Relaxed crystal structures

Li5AgBr6 (P3m1), relaxed in r2SCAN+rVV10:
{"group": "P3m1", "cell": {"a": 4.149, "c": 20.368}, "sites": [["Li", "1a", 0, 0, 0], ["Li", "1a", 0, 0, 0.324], ["Li", "1a", 0, 0, 0.6498], ["Li", "1b", "1/3", "2/3", 0.1615], ["Li", "1b", "1/3", "2/3", 0.4864], ["Ag", "1c", "2/3", "1/3", 0.8174], ["Br", "1a", 0, 0, 0.2007], ["Br", "1a", 0, 0, 0.5262], ["Br", "1a", 0, 0, 0.8765], ["Br", "1b", "1/3", "2/3", 0.0383], ["Br", "1b", "1/3", "2/3", 0.3632], ["Br", "1c", "2/3", "1/3", 0.6875]]}

Li7O2Br3 (I4/mmm), relaxed in r2SCAN+rVV10:
{"group": "I4/mmm", "cell": {"a": 3.915, "c": 21.432}, "sites": [["Li", "2a", 0, 0, 0], ["Li", "8g", 0, 0.5, 0.0927], ["Li", "4e", 0, 0, 0.1796], ["O", "4e", 0, 0, 0.0917], ["Br", "2b", 0, 0, 0.5], ["Br", "4e", 0, 0, 0.3114]]}

Li4OBr2 (P-6), relaxed in r2SCAN+rVV10:
{"group": "P-6", "cell": {"a": 6.141, "c": 3.758}, "sites": [["O", "1a", 0, 0, 0], ["Li", "1b", 0, 0, 0.5], ["Li", "3j", 0.3222, 0.0575, 0], ["Br", "1c", "1/3", "2/3", 0], ["Br", "1f", "2/3", "1/3", 0.5]]}

Li7NBr4 (Immm), relaxed in r2SCAN+rVV10:
{"group": "Immm", "cell": {"a": 3.844, "b": 19.482, "c": 5.869}, "sites": [["N", "2a", 0, 0, 0], ["Li", "2b", 0.5, 0, 0], ["Li", "8l", 0, 0.0721, 0.2171], ["Li", "4h", 0, 0.2168, 0.5], ["Br", "4g", 0, 0.1966, 0], ["Br", "4g", 0, 0.3922, 0]]}

Li7CBr3 (P6/mmm), relaxed in r2SCAN+rVV10:
{"group": "P6/mmm", "cell": {"a": 7.99, "c": 3.878}, "sites": [["C", "1a", 0, 0, 0], ["Li", "1b", 0, 0, 0.5], ["Li", "6j", 0.287, 0, 0], ["Br", "3g", 0.5, 0, 0.5]]}

Li7NBr4 (Imm2), relaxed in r2SCAN+rVV10:
{"group": "Imm2", "cell": {"a": 3.829, "b": 19.383, "c": 5.969}, "sites": [["N", "2a", 0, 0, 0], ["Li", "2b", 0, 0.5, 0.5026], ["Li", "4d", 0, 0.0731, 0.2133], ["Li", "4d", 0, 0.0714, 0.7824], ["Li", "4d", 0, 0.2177, 0.5506], ["Br", "4d", 0, 0.1967, 0.9872], ["Br", "4d", 0, 0.3924, -0.0023]]}

Li7NBr4 (Imm2), relaxed in r2SCAN:
{"group": "Imm2", "cell": {"a": 3.842, "b": 19.485, "c": 6.042}, "sites": [["N", "2a", 0, 0, 0], ["Li", "2b", 0, 0.5, 0.5021], ["Li", "4d", 0, 0.0727, 0.2123], ["Li", "4d", 0, 0.0711, 0.7836], ["Li", "4d", 0, 0.2183, 0.5557], ["Br", "4d", 0, 0.1968, 0.9856], ["Br", "4d", 0, 0.3926, 0.9979]]}
